Relaxed structures: CsTaF6

In CsTaF6, every F atom was replaced by H, Cl or Br. Each began in the structure of CsTaF6, and the atoms and the lattice relaxed within its symmetry.

CsTaF6 (R-3), relaxed in PBEsol (GPAW) (doubtful):
{"group": "R-3", "cell": {"a": 6.499, "c": 17.322}, "sites": [["Cs", "3a", 0, 0, 0], ["F", "18f", 0.0349, 0.2558, 0.5639], ["Ta", "3b", 0, 0, 0.5]]}

CsTaH6 (R-3), unstable to distortion according to a learned potential, relaxed in r2SCAN (GPAW):
{"group": "R-3", "cell": {"a": 6.782, "c": 16.832}, "sites": [["Cs", "3a", 0, 0, 0], ["H", "18f", 0.0769, 0.5245, 0.2301], ["Ta", "3b", 0, 0, 0.5]]}

CsTaCl6 (R-3), relaxed in r2SCAN (GPAW):
{"group": "R-3", "cell": {"a": 6.911, "c": 18.853}, "sites": [["Cl", "18f", 0.0132, 0.4731, 0.0947], ["Cs", "3a", 0, 0, 0], ["Ta", "3b", 0, 0, 0.5]]}

CsTaCl6 (R-3), relaxed in MS-PBEl (VASP):
{"group": "R-3", "cell": {"a": 7.353, "c": 19.988}, "sites": [["Cl", "18f", 0.0364, 0.462, 0.0985], ["Cs", "3a", 0, 0, 0], ["Ta", "3b", 0, 0, 0.5]]}

CsTaCl6 (R-3), relaxed in WC (SIESTA):
{"group": "R-3", "cell": {"a": 6.69, "c": 18.053}, "sites": [["Cl", "18f", 0.0039, 0.5353, 0.0924], ["Cs", "3a", 0, 0, 0], ["Ta", "3b", 0, 0, 0.5]]}

CsTaBr6 (R-3), relaxed in r2SCAN (GPAW):
{"group": "R-3", "cell": {"a": 7.331, "c": 20.01}, "sites": [["Br", "18f", 0.0129, 0.5564, 0.0943], ["Cs", "3a", 0, 0, 0], ["Ta", "3b", 0, 0, 0.5]]}

CsTaBr6 (R-3), relaxed in MS-PBEl (VASP):
{"group": "R-3", "cell": {"a": 7.776, "c": 21.118}, "sites": [["Br", "18f", 0.0348, 0.581, 0.0978], ["Cs", "3a", 0, 0, 0], ["Ta", "3b", 0, 0, 0.5]]}

CsTaBr6 (R-3), relaxed in WC (SIESTA):
{"group": "R-3", "cell": {"a": 7.056, "c": 18.981}, "sites": [["Br", "18f", 0.0012, 0.4549, 0.0915], ["Cs", "3a", 0, 0, 0], ["Ta", "3b", 0, 0, 0.5]]}
